Relaxed point defects in Nb5N6 (P63/mcm)

Each is one defect in a periodic cell, named by the atoms that it adds and removes. Nearby atoms may have rearranged, and its site needn't be the most stable one. Unless it was free, the lattice is the bulk crystal's, which may come from another functional.

One interstitial Mn atom (MnN36Nb30, net moment 4.1 μB), relaxed in r2SCAN with the lattice free:
67
Lattice="-7.8145 -4.5117 0 7.8145 -4.5117 0 0 0 10.4816" pbc="T T T"
N 0.888 -7.489 1.265
N -1.716 -6.049 1.269
N 3.49 -6.041 1.255
N -4.377 -4.512 1.269
N 0.842 -4.512 1.255
N 6.045 -4.512 1.265
N -1.716 -2.976 1.269
N 3.49 -2.983 1.255
N 0.888 -1.535 1.265
Nb -0.846 -7.556 2.58
Nb -3.449 -5.977 2.599
Nb 1.759 -5.981 2.578
Nb -6.117 -4.512 2.58
Nb -0.911 -4.512 2.599
Nb 4.304 -4.512 2.578
Nb -3.449 -3.047 2.599
Nb 1.759 -3.043 2.578
Nb -0.846 -1.469 2.58
N 3.474 -6.014 3.884
N 0.873 -4.512 3.884
N 3.474 -3.011 3.884
N 0.886 -7.494 3.957
N -1.706 -6.066 3.952
N -4.397 -4.512 3.952
N 6.049 -4.512 3.957
N -1.706 -2.959 3.952
N 0.886 -1.531 3.957
Nb 0.002 -5.878 5.233
Nb 0.002 -3.147 5.233
Nb -5.088 -2.939 5.233
Nb 5.092 -2.939 5.233
Nb -2.723 -1.574 5.233
Nb 2.727 -1.574 5.233
Mn 0.002 0 5.233
N -0.881 -7.494 6.51
N 1.71 -6.066 6.515
N -6.045 -4.512 6.51
N 4.401 -4.512 6.515
N 1.71 -2.959 6.515
N -0.881 -1.531 6.51
N -3.47 -6.014 6.583
N -0.869 -4.512 6.583
N -3.47 -3.011 6.583
Nb 0.85 -7.556 7.887
Nb -1.754 -5.981 7.889
Nb 3.453 -5.977 7.867
Nb -4.299 -4.512 7.889
Nb 0.915 -4.512 7.867
Nb 6.121 -4.512 7.887
Nb -1.754 -3.043 7.889
Nb 3.453 -3.047 7.867
Nb 0.85 -1.469 7.887
N -0.884 -7.489 9.201
N -3.485 -6.041 9.211
N 1.72 -6.049 9.197
N -6.04 -4.512 9.201
N -0.838 -4.512 9.211
N 4.381 -4.512 9.197
N -3.485 -2.983 9.211
N 1.72 -2.976 9.197
N -0.884 -1.535 9.201
Nb 0.002 -6.006 10.474
Nb -5.199 -3.003 10.474
Nb 0.002 -3.018 10.474
Nb 5.203 -3.003 10.474
Nb -2.611 -1.509 10.474
Nb 2.615 -1.509 10.474
